Relaxed point defects in SnCNSF (Pnma)

Each is one defect in a periodic cell, named by the atoms that it adds and removes. Nearby atoms may have rearranged, and its site needn't be the most stable one. Unless it was free, the lattice is the bulk crystal's, which may come from another functional.

F in place of one Sn atom (C16F17N16S16Sn15, charge -2, atomic moments summing to 0.8 μB), loosely relaxed in r2SCAN+rVV10:
80
Lattice="7.599 -8.5847 0 7.599 8.5847 0 0 0 11.9052" pbc="T T T"
F 8.361 7.364 0.164
F 8.219 3.149 0.258
F 8.284 -1.002 0.416
N 5.232 -5.529 0.485
N 13.036 -1.117 0.466
N 5.172 -1.063 0.696
F 8.115 -5.26 0.756
N 5.27 3.384 0.774
C 12.144 -1.066 1.236
Sn 8.715 1.112 1.222
Sn 8.595 5.452 1.155
C 11.967 3.168 1.277
Sn 8.668 -3.279 1.436
C 4.242 -1.102 1.426
C 4.321 3.309 1.48
S 10.949 -1.015 2.328
S 10.804 3.313 2.394
S 3.001 -1.11 2.45
S 3.101 3.202 2.513
S 6.847 -5.197 3.631
S 6.873 -1.036 3.561
S 6.981 3.128 3.565
S 7.394 7.56 3.927
C 8.064 -1.076 4.644
Sn 12.41 1.132 4.633
C 8.059 -5.25 4.68
C 8.147 3.232 4.665
Sn 4.882 5.359 4.692
Sn 4.72 1.021 4.799
Sn 4.735 -3.116 4.896
C 8.243 7.493 5.295
N 8.994 -5.304 5.401
N 8.969 -1.107 5.402
N 9.043 3.329 5.431
F 11.997 -1.045 5.451
F 4.393 3.233 5.563
F 4.402 -1.03 5.728
F 11.963 3.263 5.663
F 10.798 -3.167 6.131
F 10.713 1.071 6.062
N 1.238 -1.134 6.319
F 3.121 1.116 6.312
N 6.186 1.123 6.445
N 13.624 1.064 6.431
F 3.185 -3.172 6.546
N 6.084 5.384 6.524
N 6.173 -3.162 6.571
Sn 10.362 -5.324 7.108
Sn 10.426 -1.059 7.052
C 6.936 -7.307 7.154
C 7.077 1.036 7.215
Sn 10.35 3.152 7.178
C 7.107 -3.13 7.295
C 6.933 5.088 7.296
Sn 2.908 -1.068 7.681
S 8.1 -7.06 8.219
S 8.329 -3.098 8.337
S 8.243 0.933 8.321
S 8.049 4.753 8.396
F 1.648 -1.166 9.239
S 4.383 -3.137 9.412
S 4.303 0.865 9.363
S 12.048 1.132 9.457
S 11.93 -3.238 9.589
C 3.047 1.585 10.13
C 3.314 -3.24 10.624
C 10.891 1.105 10.57
N 2.135 2.151 10.61
Sn 6.859 7.653 10.602
C 10.799 -3.264 10.733
Sn 6.98 -5.512 10.903
Sn 6.598 -1.127 10.941
Sn 6.445 3.191 10.855
N 10 1.083 11.349
F 7.07 5.249 11.422
F 7.071 -7.555 11.473
N 9.939 -3.282 11.543
N 10.122 5.243 11.489
F 6.914 1.031 11.782
F 6.984 -3.091 11.886

N in place of one F atom (C16F15N17S16Sn16, charge -2), loosely relaxed in r2SCAN+rVV10:
80
Lattice="7.599 -8.5847 0 7.599 8.5847 0 0 0 11.9052" pbc="T T T"
F 8.211 -5.37 0.306
F 8.203 -1.07 0.306
F 8.206 3.213 0.305
F 8.209 7.512 0.31
N 5.189 -5.351 0.507
N 5.194 -1.079 0.541
N 12.789 -1.066 0.515
N 5.199 3.241 0.542
Sn 8.634 -3.239 1.222
Sn 0.995 1.066 1.241
Sn 8.585 1.065 1.227
Sn 8.636 5.367 1.223
C 4.292 -1.087 1.304
C 11.89 -1.068 1.281
C 4.296 3.236 1.303
C 11.892 3.218 1.275
S 3.108 -1.098 2.394
S 10.709 -1.07 2.375
S 3.112 3.232 2.394
S 10.713 3.199 2.371
S 6.948 -5.39 3.455
S 7.052 -1.186 3.49
S 7.051 3.336 3.491
S 6.959 7.534 3.463
C 8.12 -5.276 4.567
C 8.173 -1.124 4.638
C 8.174 3.259 4.637
C 8.111 7.42 4.598
Sn 12.407 1.063 4.733
Sn 4.79 -3.215 4.76
Sn 4.639 1.063 4.779
Sn 4.793 5.347 4.764
N 8.998 -5.18 5.347
N 1.371 -1.258 5.399
N 9.019 -1.057 5.46
N 9.022 3.179 5.456
F 4.489 -1.209 5.592
F 12.071 -1.004 5.644
F 12.067 3.138 5.643
F 4.494 3.342 5.603
F 3.224 -3.366 6.241
F 10.828 -3.078 6.242
N 3.151 1.07 6.21
F 10.789 1.069 6.26
N 6.218 -3.292 6.431
N 6.293 1.065 6.406
N 13.842 1.076 6.396
N 6.214 5.434 6.44
Sn 10.406 -1.108 7.15
Sn 2.797 -0.736 7.122
Sn 2.786 2.887 7.11
Sn 10.407 3.248 7.152
C 7.048 -7.519 7.257
C 7.053 -3.193 7.26
C 7.112 1.063 7.253
C 7.055 5.334 7.263
S 8.17 -3.102 8.413
S 8.226 1.062 8.433
S 8.176 5.241 8.412
S 8.108 -7.529 8.469
S 4.489 -3.236 9.544
S 12.086 -3.203 9.543
S 4.485 1.083 9.592
S 12.071 1.075 9.564
C 3.301 -3.239 10.627
C 10.9 -3.212 10.628
Sn 6.573 -5.338 10.695
Sn 6.554 -1.069 10.695
Sn 14.169 -1.088 10.699
C 3.292 1.07 10.669
C 10.884 1.067 10.651
Sn 6.556 3.227 10.695
N 9.99 -3.225 11.382
N 2.376 1.06 11.415
N 9.984 1.059 11.416
N 9.988 5.35 11.38
F 6.97 -7.514 11.623
F 6.981 -3.225 11.616
F 6.965 1.071 11.624
F 6.981 5.368 11.618

N in place of one F atom (C16F15N17S16Sn16, charge -1, atomic moments summing to 0.7 μB), loosely relaxed in r2SCAN+rVV10:
80
Lattice="7.599 -8.5847 0 7.599 8.5847 0 0 0 11.9052" pbc="T T T"
F 8.207 -5.367 0.316
F 8.202 -1.08 0.322
F 8.21 3.221 0.317
F 8.203 7.509 0.321
N 5.194 -5.355 0.509
N 5.198 -1.072 0.519
N 12.791 -1.064 0.513
N 5.212 3.224 0.531
Sn 8.624 -3.231 1.224
Sn 1.008 1.065 1.229
Sn 8.609 1.065 1.224
Sn 8.626 5.36 1.223
C 4.31 -1.063 1.297
C 11.896 -1.07 1.282
C 4.316 3.21 1.301
C 11.899 3.218 1.28
S 3.147 -1.054 2.41
S 10.721 -1.078 2.382
S 3.148 3.193 2.409
S 10.724 3.206 2.381
S 6.94 -5.377 3.497
S 6.98 -1.082 3.528
S 6.984 3.232 3.529
S 6.948 7.524 3.501
C 8.118 -5.293 4.595
C 8.115 7.439 4.613
Sn 4.805 -3.234 4.744
C 8.129 -1.078 4.654
Sn 12.378 1.067 4.731
C 8.133 3.214 4.654
Sn 4.813 5.37 4.742
Sn 4.737 1.069 4.877
N 9.01 -5.209 5.363
N 1.396 -1.229 5.394
N 8.998 -1.066 5.455
N 9.005 3.191 5.451
F 4.483 -1.166 5.627
F 12.038 -1.033 5.627
F 12.039 3.168 5.631
F 4.493 3.307 5.63
F 3.224 -3.318 6.244
F 10.828 -3.131 6.244
N 3.142 1.072 6.225
F 10.789 1.066 6.265
N 6.223 -3.283 6.425
N 6.285 1.061 6.413
N 13.824 1.075 6.393
N 6.219 5.431 6.432
Sn 10.392 -1.124 7.149
Sn 2.763 -0.809 7.092
Sn 2.763 2.959 7.069
Sn 10.393 3.261 7.15
C 7.043 -7.515 7.242
C 7.076 -3.219 7.239
C 7.123 1.065 7.242
C 7.075 5.357 7.243
S 8.121 -7.52 8.439
S 8.212 -3.164 8.377
S 8.245 1.067 8.4
S 8.211 5.289 8.38
S 4.465 -3.208 9.533
S 12.061 -3.236 9.529
S 12.069 1.073 9.541
S 4.486 1.082 9.576
C 3.288 -3.218 10.63
C 10.889 -3.23 10.632
C 10.888 1.064 10.634
Sn 6.569 -5.349 10.698
Sn 6.565 -1.075 10.698
Sn 14.165 -1.083 10.7
C 3.29 1.07 10.653
Sn 6.565 3.227 10.7
N 9.99 -3.227 11.398
N 2.378 1.06 11.402
N 9.988 1.057 11.399
N 9.982 5.364 11.39
F 6.979 -7.515 11.606
F 6.986 -3.223 11.611
F 6.987 1.069 11.611
F 6.981 5.364 11.616

N in place of one S atom (C16F16N17S15Sn16, charge -1), loosely relaxed in r2SCAN+rVV10:
80
Lattice="7.599 -8.5847 0 7.599 8.5847 0 0 0 11.9052" pbc="T T T"
F 8.194 -5.362 0.307
F 8.203 -1.072 0.3
F 8.205 3.218 0.299
F 8.192 7.507 0.308
N 5.209 -5.371 0.467
N 5.194 -1.058 0.521
N 12.804 -1.054 0.463
N 5.196 3.226 0.522
Sn 8.628 -3.223 1.202
C 11.919 -1.049 1.246
Sn 0.989 1.066 1.225
Sn 8.636 1.067 1.212
C 11.921 3.2 1.248
Sn 8.628 5.356 1.2
C 4.291 -1.051 1.281
C 4.291 3.203 1.281
S 3.101 -1.042 2.366
S 10.776 -1.038 2.377
S 3.102 3.176 2.366
S 10.775 3.176 2.377
S 6.959 7.407 3.449
S 6.963 -5.257 3.454
S 7.018 -1.051 3.548
S 7.016 3.213 3.546
C 8.075 -5.321 4.615
C 8.068 7.468 4.612
C 8.18 -1.04 4.665
C 8.178 3.184 4.663
Sn 4.701 -3.041 4.822
Sn 4.852 1.075 4.757
Sn 4.695 5.189 4.828
Sn 12.64 1.071 4.994
N 8.912 -5.37 5.448
N 1.303 -1.071 5.449
N 9.058 3.161 5.449
N 9.06 -1.033 5.451
F 4.384 -1.024 5.586
F 4.389 3.17 5.595
F 12.086 -1.087 5.712
F 12.087 3.231 5.714
F 3.155 -3.264 6.29
F 10.76 -3.178 6.307
F 3.209 1.076 6.255
F 10.879 1.074 6.358
N 6.163 -3.093 6.474
N 6.225 1.078 6.459
N 6.166 5.259 6.473
N 13.881 1.073 6.751
C 7.419 -7.51 7.16
Sn 10.451 -1.118 7.167
Sn 10.445 3.264 7.167
Sn 9.975 -5.686 7.344
C 7.041 -3.158 7.259
Sn 2.374 -0.749 7.338
C 7.09 1.072 7.264
C 7.043 5.31 7.259
N 0.968 1.076 7.65
S 8.205 -3.232 8.37
S 8.232 1.066 8.396
S 8.206 5.368 8.371
S 4.468 -3.205 9.519
S 12.067 -3.226 9.518
S 4.418 1.077 9.498
S 12.059 1.079 9.517
C 3.294 -3.223 10.618
C 10.894 -3.223 10.619
C 3.264 1.068 10.626
C 10.889 1.069 10.621
Sn 6.577 -5.351 10.67
Sn 6.566 -1.059 10.696
Sn 14.177 -1.078 10.672
Sn 6.568 3.218 10.697
N 9.991 -3.237 11.38
N 2.401 1.061 11.429
N 9.991 1.059 11.388
N 9.987 5.364 11.376
F 7.012 -7.512 11.543
F 6.978 -3.227 11.587
F 6.969 1.073 11.594
F 6.977 5.371 11.586

N in place of one C atom (C15F16N17S16Sn16, charge +1), loosely relaxed in r2SCAN+rVV10:
80
Lattice="7.599 -8.5847 0 7.599 8.5847 0 0 0 11.9052" pbc="T T T"
F 8.228 -5.436 0.338
F 8.229 -1.102 0.366
F 8.232 3.248 0.366
F 8.217 7.581 0.358
N 5.177 -5.267 0.545
N 12.771 -1.148 0.548
N 5.208 -1.033 0.451
N 5.212 3.197 0.458
Sn 8.681 -3.275 1.249
C 4.337 -1.037 1.25
Sn 8.617 1.065 1.246
C 11.873 -1.134 1.315
C 4.338 3.187 1.253
C 11.878 3.289 1.313
Sn 8.683 5.404 1.254
Sn 8.381 -7.516 1.434
S 10.7 -1.113 2.418
S 3.187 -1.042 2.379
S 3.187 3.177 2.382
S 10.705 3.249 2.415
S 6.956 -5.481 3.464
S 6.956 7.642 3.466
S 6.958 -1.099 3.559
S 6.958 3.26 3.559
C 8.112 -5.439 4.593
C 8.114 7.587 4.594
Sn 4.818 -3.217 4.726
C 8.114 -1.081 4.682
Sn 4.859 1.076 4.744
C 8.114 3.227 4.682
Sn 4.817 5.367 4.726
Sn 12.348 1.076 4.759
N 8.975 -5.382 5.394
N 1.377 -1.065 5.395
N 8.993 -1.068 5.47
N 8.993 3.2 5.469
F 4.386 -1.086 5.581
F 11.987 -1.07 5.637
F 4.385 3.237 5.581
F 11.987 3.22 5.635
F 3.168 -3.198 6.235
F 10.767 -3.234 6.235
F 3.182 1.076 6.228
F 10.783 1.075 6.328
N 6.181 -3.215 6.449
N 13.776 1.084 6.432
N 6.181 5.382 6.449
N 6.127 1.086 6.554
Sn 10.353 -5.344 7.103
Sn 2.754 -1.09 7.104
C 7.053 -7.508 7.222
C 7.072 -3.244 7.222
Sn 10.365 -1.079 7.181
Sn 10.365 3.23 7.179
C 7.073 5.396 7.222
C 7.063 1.077 7.278
S 8.218 -7.517 8.336
S 8.245 -3.284 8.328
S 8.268 1.069 8.343
S 8.245 5.421 8.328
S 4.526 1.084 9.364
S 4.471 -3.199 9.523
S 12.073 -3.226 9.521
S 12.048 1.077 9.541
N 3.409 1.052 10.446
C 3.308 -3.193 10.639
C 10.912 -3.248 10.639
Sn 6.537 -5.36 10.738
Sn 6.693 -1.132 10.726
Sn 14.136 -1.07 10.743
C 10.887 1.068 10.658
Sn 6.692 3.285 10.729
N 2.567 1.029 11.22
N 10.026 -3.275 11.42
N 10.002 1.061 11.439
N 10.019 5.406 11.418
F 7.031 -3.234 11.602
F 7.037 1.073 11.57
F 7.03 5.38 11.605
F 6.857 -7.511 11.799

N in place of one Sn atom (C16F16N17S16Sn15, charge -1, atomic moments summing to 1.3 μB), loosely relaxed in r2SCAN+rVV10:
80
Lattice="7.599 -8.5847 0 7.599 8.5847 0 0 0 11.9052" pbc="T T T"
N 2.579 1.063 0.061
F 8.233 -5.256 0.213
F 8.256 7.381 0.171
F 8.172 -1.031 0.267
F 8.151 3.161 0.272
N 5.229 -5.342 0.51
N 5.186 -1.15 0.517
N 12.831 -1.097 0.511
N 5.156 3.26 0.508
N 1.983 1.066 1.099
Sn 8.577 5.46 1.15
Sn 8.574 -3.333 1.164
Sn 8.554 1.067 1.178
C 4.339 -1.266 1.335
C 11.938 -1.074 1.283
C 11.933 3.208 1.28
C 4.324 3.391 1.339
S 10.76 -1.052 2.384
S 10.756 3.176 2.381
S 3.219 -1.381 2.48
S 3.221 3.517 2.493
S 6.981 -5.465 3.516
S 6.981 7.621 3.512
S 6.928 -1.08 3.567
S 6.927 3.236 3.565
C 8.127 -5.4 4.639
C 8.125 7.545 4.635
Sn 4.877 -3.265 4.708
C 8.108 -1.079 4.661
Sn 4.771 1.08 4.69
Sn 12.448 1.08 4.72
C 8.109 3.22 4.658
Sn 4.886 5.43 4.717
N 9.006 -5.347 5.429
N 1.401 -1.108 5.429
N 9.009 -1.082 5.425
N 9.008 3.209 5.424
F 4.39 -1.091 5.556
F 4.405 3.24 5.565
F 12.037 -1.053 5.659
F 12.035 3.203 5.66
F 3.201 -3.23 6.216
F 10.807 -3.21 6.22
F 3.214 1.073 6.245
F 10.775 1.072 6.243
N 6.125 1.075 6.436
N 6.197 -3.196 6.495
N 13.796 1.087 6.478
N 6.204 5.381 6.502
Sn 10.393 -5.315 7.105
Sn 2.785 -1.127 7.103
C 7.108 -7.513 7.229
Sn 10.375 -1.056 7.158
C 7.029 1.069 7.197
Sn 10.374 3.201 7.156
C 7.104 -3.213 7.253
C 7.11 5.37 7.26
S 8.319 -7.526 8.293
S 8.297 -3.23 8.336
S 8.22 1.066 8.283
S 8.302 5.359 8.345
S 4.405 -3.224 9.45
S 11.936 1.077 9.434
S 12.001 -3.217 9.451
S 4.103 1.067 9.627
C 3.279 -3.265 10.598
C 10.877 -3.206 10.602
C 10.808 1.071 10.582
Sn 6.641 -5.528 10.727
Sn 6.557 -1.123 10.709
Sn 14.235 -0.927 10.714
Sn 6.542 3.243 10.711
C 3.183 1.059 10.904
N 10.027 -3.194 11.422
N 9.945 1.064 11.387
N 10.02 5.275 11.409
F 6.891 -7.524 11.494
F 6.979 -3.157 11.502
F 6.958 5.275 11.507
F 6.876 1.063 11.6

N in place of one Sn atom (C16F16N17S16Sn15, charge -3), loosely relaxed in r2SCAN+rVV10:
80
Lattice="7.599 -8.5847 0 7.599 8.5847 0 0 0 11.9052" pbc="T T T"
F 8.179 -1.053 0.335
N 5.032 2.988 0.313
N 5.125 -0.87 0.395
N 5.097 -5.349 0.511
F 8.089 -5.3 0.493
F 8.242 3.178 0.458
F 8.125 7.423 0.53
N 12.704 -1.088 0.611
Sn 8.504 -3.296 1.25
Sn 8.586 1.117 1.213
C 4.266 3.148 1.201
C 4.317 -1.012 1.251
Sn 8.531 5.376 1.261
C 11.845 -1.067 1.418
C 11.872 3.18 1.352
S 3.237 -1.151 2.424
S 3.215 3.312 2.406
S 10.697 -1.049 2.546
S 10.769 3.131 2.525
S 6.929 3.179 3.502
S 6.908 -5.337 3.644
S 6.863 -1.082 3.556
S 7.101 7.673 3.665
C 8.056 -1.116 4.634
C 8.081 3.255 4.621
Sn 12.428 1.092 4.704
Sn 4.753 1.206 4.75
C 8.057 -5.517 4.79
Sn 4.871 -3.219 4.755
Sn 4.815 5.277 4.808
C 8.257 7.607 4.776
N 8.963 -1.139 5.391
N 8.959 3.328 5.409
N 1.553 -1.022 5.549
N 8.899 -5.68 5.598
F 12.032 -1.001 5.649
F 4.57 3.225 5.6
F 11.957 3.226 5.622
F 4.489 -1.081 5.725
N 6.46 1.104 6.134
F 10.8 -3.129 6.204
F 10.679 1.106 6.152
F 3.239 -3.218 6.349
N 6.214 -3.262 6.497
F 3.364 1.072 6.509
N 13.626 1.174 6.562
N 6.168 5.411 6.562
C 7.202 1.096 7.048
Sn 10.387 -1.154 7.09
Sn 10.347 3.192 7.132
C 6.955 -7.49 7.285
C 7.109 -3.262 7.269
Sn 2.933 -1.105 7.277
C 7.096 5.408 7.294
Sn 2.764 2.837 7.791
S 8.192 -7.607 8.312
S 8.229 1.085 8.293
S 8.269 -3.245 8.378
S 8.3 5.398 8.356
S 4.964 1.205 9.273
S 11.947 1.075 9.444
S 11.976 -3.293 9.55
S 4.4 -3.294 9.58
C 3.25 1.443 9.559
Sn 6.455 3.081 10.537
C 3.195 -3.241 10.644
C 10.859 1.075 10.626
C 10.799 -3.298 10.651
Sn 6.553 -1.062 10.667
N 2.751 1.239 10.726
Sn 6.647 -5.545 10.872
Sn 14.254 -1.025 10.955
N 9.898 -3.293 11.415
N 9.877 5.376 11.389
F 7.1 1.09 11.482
N 10.035 1.07 11.472
F 6.735 -7.539 11.654
F 6.872 -3.18 11.705
N 2.219 1.069 11.741
F 6.843 5.352 11.852

N in place of one Sn atom (C16F16N17S16Sn15, charge -2, atomic moments summing to 0.6 μB), loosely relaxed in r2SCAN+rVV10:
80
Lattice="7.599 -8.5847 0 7.599 8.5847 0 0 0 11.9052" pbc="T T T"
N 2.23 1.088 0.132
F 8.196 -1.031 0.316
N 5.141 -0.936 0.448
F 8.177 3.18 0.404
F 8.137 7.425 0.397
N 5.108 -5.302 0.523
F 8.091 -5.286 0.456
N 12.734 -1.13 0.548
N 5.12 3.115 0.456
Sn 8.529 -3.299 1.219
Sn 8.582 1.065 1.224
Sn 8.551 5.456 1.225
C 4.314 -1.072 1.284
C 4.297 3.228 1.299
C 11.865 3.225 1.347
C 11.877 -1.095 1.358
S 3.208 -1.205 2.442
S 10.736 -1.06 2.496
S 10.737 3.169 2.499
S 3.179 3.326 2.454
S 6.989 -5.398 3.639
S 6.885 -1.085 3.566
S 6.911 3.201 3.557
S 7.014 7.613 3.605
C 8.07 -1.119 4.656
Sn 12.432 1.035 4.741
Sn 4.79 1.097 4.697
C 8.087 3.227 4.657
C 8.178 7.542 4.711
C 8.122 -5.449 4.792
Sn 4.872 -3.26 4.757
Sn 4.816 5.285 4.8
N 8.971 -1.15 5.418
N 8.983 3.257 5.426
N 1.476 -1.093 5.481
N 8.978 -5.514 5.602
F 11.995 -1.067 5.64
F 4.439 3.183 5.648
F 12 3.196 5.649
F 4.455 -1.09 5.667
N 6.384 1.068 6.213
F 10.727 1.073 6.206
F 3.229 -3.22 6.297
F 10.788 -3.201 6.251
F 3.249 1.052 6.351
N 6.218 -3.234 6.491
N 13.705 1.058 6.54
N 6.154 5.346 6.549
Sn 10.361 -1.156 7.133
C 7.173 1.072 7.088
Sn 10.36 3.171 7.147
Sn 2.848 -1.116 7.195
C 7.038 -7.53 7.263
C 7.114 -3.252 7.261
C 7.08 5.356 7.283
Sn 2.793 3.033 7.383
S 8.268 -7.508 8.31
S 8.238 1.075 8.299
S 8.285 5.371 8.345
S 8.282 -3.263 8.366
S 4.777 1.225 9.267
S 11.918 1.069 9.439
S 11.982 -3.259 9.531
S 4.397 -3.245 9.536
C 3.222 1.528 9.856
C 10.816 -3.282 10.639
C 3.223 -3.228 10.635
C 10.828 1.081 10.621
Sn 6.546 -1.042 10.682
Sn 6.568 3.22 10.702
Sn 6.631 -5.513 10.837
Sn 14.22 -0.936 10.833
N 2.804 1.249 11.039
N 9.925 -3.293 11.415
N 9.929 5.361 11.408
N 10.002 1.086 11.466
F 6.731 -7.519 11.626
F 6.913 -3.151 11.644
F 7.018 1.077 11.566
F 6.912 5.317 11.674

S in place of one F atom (C16F15N16S17Sn16, charge -1), loosely relaxed in r2SCAN+rVV10:
80
Lattice="7.599 -8.5847 0 7.599 8.5847 0 0 0 11.9052" pbc="T T T"
F 8.234 -5.373 0.321
F 8.216 -1.075 0.318
F 8.224 3.208 0.313
F 8.233 7.51 0.325
N 5.218 -5.377 0.516
N 5.206 -1.09 0.523
N 12.813 -1.049 0.517
N 5.221 3.232 0.533
Sn 8.662 -3.23 1.214
Sn 8.593 1.064 1.226
Sn 8.663 5.358 1.209
C 4.329 -1.047 1.312
C 11.918 -1.047 1.287
Sn 1.04 1.066 1.267
C 4.333 3.186 1.311
C 11.921 3.189 1.285
S 3.175 -0.994 2.436
S 10.744 -1.046 2.388
S 3.174 3.126 2.428
S 10.746 3.169 2.385
S 6.957 -5.297 3.511
S 7.063 -1.262 3.542
S 7.066 3.415 3.538
S 6.956 7.441 3.508
C 8.069 -4.938 4.619
Sn 4.839 1.074 4.63
C 8.062 7.081 4.625
C 8.206 -1.188 4.67
C 8.206 3.327 4.67
Sn 4.833 -3.231 4.756
Sn 12.473 1.074 4.781
Sn 4.837 5.376 4.752
N 8.9 -4.66 5.411
N 8.889 6.81 5.424
F 4.438 -1.154 5.539
N 9.074 -1.118 5.469
S 2.48 1.071 5.49
N 9.071 3.241 5.47
F 4.441 3.3 5.543
F 12.084 -1.018 5.677
F 12.084 3.162 5.676
F 10.808 1.069 6.247
F 3.342 -3.323 6.388
F 10.947 -3.115 6.391
N 6.22 -3.177 6.459
N 13.829 1.079 6.504
N 6.222 5.332 6.457
N 5.921 1.078 6.606
Sn 10.289 -5.419 6.989
Sn 2.694 -1.007 6.989
Sn 10.431 -1.071 7.189
Sn 10.43 3.215 7.186
C 7.075 -7.514 7.328
C 7.078 -3.15 7.27
C 6.893 1.071 7.281
C 7.079 5.295 7.268
S 8.16 1.066 8.279
S 8.216 -3.14 8.41
S 8.217 5.27 8.409
S 8.183 -7.523 8.496
S 4.499 -3.208 9.525
S 12.097 -3.23 9.527
S 4.401 1.08 9.499
S 12.073 1.075 9.57
C 3.311 -3.226 10.607
C 10.913 -3.227 10.614
C 3.273 1.065 10.646
Sn 6.601 -5.366 10.706
Sn 6.573 -1.079 10.696
Sn 14.197 -1.071 10.706
C 10.885 1.063 10.656
Sn 6.576 3.227 10.701
N 10.001 -3.231 11.365
N 9.983 1.055 11.418
N 9.994 5.35 11.354
N 2.412 1.053 11.454
F 7.007 -7.517 11.612
F 7.007 -3.22 11.62
F 6.977 1.067 11.599
F 7.005 5.359 11.623

S in place of one N atom (C16F16N15S17Sn16, charge +1), loosely relaxed in r2SCAN+rVV10:
80
Lattice="7.599 -8.5847 0 7.599 8.5847 0 0 0 11.9052" pbc="T T T"
F 6.8 -7.495 0.033
F 8.262 -5.447 0.312
F 8.285 -1.099 0.267
F 8.203 3.236 0.412
N 5.205 3.179 0.458
F 8.055 7.501 0.527
N 5.199 -5.173 0.593
N 5.375 -1.155 0.636
N 12.687 -1.19 0.559
Sn 8.689 -3.207 1.225
Sn 8.607 1.083 1.25
C 11.805 -1.144 1.341
C 4.332 3.213 1.252
C 11.882 3.32 1.336
Sn 8.636 5.412 1.329
C 4.438 -1.154 1.357
Sn 8.387 -7.372 1.475
S 3.205 -1.136 2.391
S 10.698 3.222 2.42
S 3.191 3.266 2.393
S 10.648 -1.102 2.46
S 6.973 -5.515 3.384
S 6.975 7.708 3.496
S 6.973 -1.1 3.557
S 6.949 3.252 3.56
C 8.127 -5.464 4.522
C 8.12 7.638 4.634
Sn 4.809 -3.193 4.736
C 8.109 -1.068 4.698
Sn 4.861 1.094 4.672
C 8.105 3.234 4.682
Sn 4.832 5.395 4.731
Sn 12.321 1.085 4.766
N 8.983 -5.39 5.326
N 1.382 -1.03 5.434
F 4.389 -1.069 5.547
N 8.981 -1.048 5.493
N 8.983 3.218 5.471
F 11.974 3.233 5.647
F 4.396 3.256 5.557
F 11.985 -1.046 5.655
F 3.163 -3.167 6.23
F 10.761 -3.217 6.211
F 3.224 1.102 6.227
F 10.768 1.089 6.347
N 6.253 1.094 6.369
N 13.753 1.125 6.427
N 6.149 -3.167 6.485
N 6.178 5.388 6.469
Sn 10.345 -5.329 7.067
Sn 2.785 -1.049 7.112
C 7.044 -7.459 7.201
C 7.05 -3.22 7.247
Sn 10.353 -1.071 7.199
C 7.126 1.082 7.165
Sn 10.354 3.25 7.188
C 7.076 5.427 7.235
S 8.221 -7.471 8.301
S 8.232 -3.283 8.341
S 8.248 1.071 8.321
S 8.249 5.48 8.339
S 4.68 1.401 9.214
S 12.1 -3.205 9.508
S 12.037 1.07 9.548
S 4.419 -3.229 9.577
C 3.583 0.835 10.144
C 10.952 -3.231 10.642
C 3.252 -3.229 10.689
Sn 6.641 -1.112 10.74
C 10.879 1.094 10.669
Sn 6.7 3.309 10.744
Sn 6.518 -5.362 10.754
Sn 14.112 -1.075 10.821
S 2.482 0.15 10.982
N 10.082 -3.26 11.439
F 7.099 -3.241 11.499
N 10.006 1.112 11.462
N 9.958 5.389 11.462
F 7.026 1.07 11.566
F 6.988 5.361 11.635

S in place of one C atom (C15F16N16S17Sn16, charge +2), loosely relaxed in r2SCAN+rVV10:
80
Lattice="7.599 -8.5847 0 7.599 8.5847 0 0 0 11.9052" pbc="T T T"
F 8.197 -5.337 0.323
F 8.229 -1.054 0.268
N 5.206 3.307 0.387
F 8.194 3.255 0.411
F 8.222 7.578 0.371
N 5.148 -5.214 0.55
N 5.246 -1.062 0.485
N 12.784 -1.106 0.494
Sn 0.993 1.081 1.15
Sn 8.671 -3.221 1.201
Sn 8.569 1.087 1.226
C 4.376 3.319 1.229
C 4.376 -1.106 1.284
C 11.908 -1.094 1.285
C 11.865 3.306 1.332
Sn 8.651 5.42 1.306
S 3.231 -1.143 2.417
S 10.751 -1.094 2.41
S 3.249 3.295 2.378
S 10.717 3.229 2.462
S 6.852 -5.476 3.44
S 6.937 -1.144 3.622
S 6.898 7.507 3.624
S 6.898 3.245 3.663
C 8.051 -5.423 4.486
C 8.104 -1.166 4.736
Sn 4.889 0.966 4.7
C 8.095 3.217 4.744
C 8.085 7.423 4.715
Sn 4.822 -3.303 4.803
Sn 12.309 0.968 4.761
Sn 4.821 5.309 4.846
N 9.002 -5.353 5.191
N 1.39 -1.235 5.473
N 8.994 -1.195 5.511
N 9.009 3.195 5.492
F 4.39 -1.093 5.666
F 11.984 3.146 5.668
F 11.931 -1.184 5.752
F 4.341 3.078 5.772
F 3.009 1.098 6.168
F 3.263 -3.232 6.392
N 6.225 0.97 6.441
F 10.76 0.99 6.355
F 10.797 -3.534 6.505
N 6.324 -3.391 6.529
N 13.78 1.001 6.459
N 6.23 5.311 6.53
Sn 10.162 -5.522 6.892
C 7.123 -7.414 7.14
C 7.26 -3.56 7.221
Sn 2.761 -1.171 7.179
C 7.105 1.009 7.224
Sn 10.354 3.168 7.238
Sn 10.303 -1.041 7.282
C 7.133 5.357 7.287
S 8.363 -7.225 8.172
S 8.506 -3.726 8.262
S 8.26 1.065 8.35
S 8.32 5.422 8.38
S 4.047 2.345 8.808
S 4.404 -3.216 9.531
S 12.134 -2.997 9.534
S 12.005 1.049 9.523
C 10.973 -3.109 10.649
S 3.539 1.32 10.559
Sn 6.501 -5.346 10.748
C 3.27 -3.209 10.677
Sn 6.64 -1.076 10.707
Sn 14.159 -1.037 10.72
C 10.851 1.095 10.651
Sn 6.732 3.362 10.708
N 2.171 1.167 11.066
N 10.081 -3.214 11.415
N 9.979 1.136 11.444
F 7.062 -3.177 11.479
F 6.98 1.099 11.532
N 10.007 5.38 11.483
F 7.056 5.428 11.585
F 6.864 -7.469 11.744
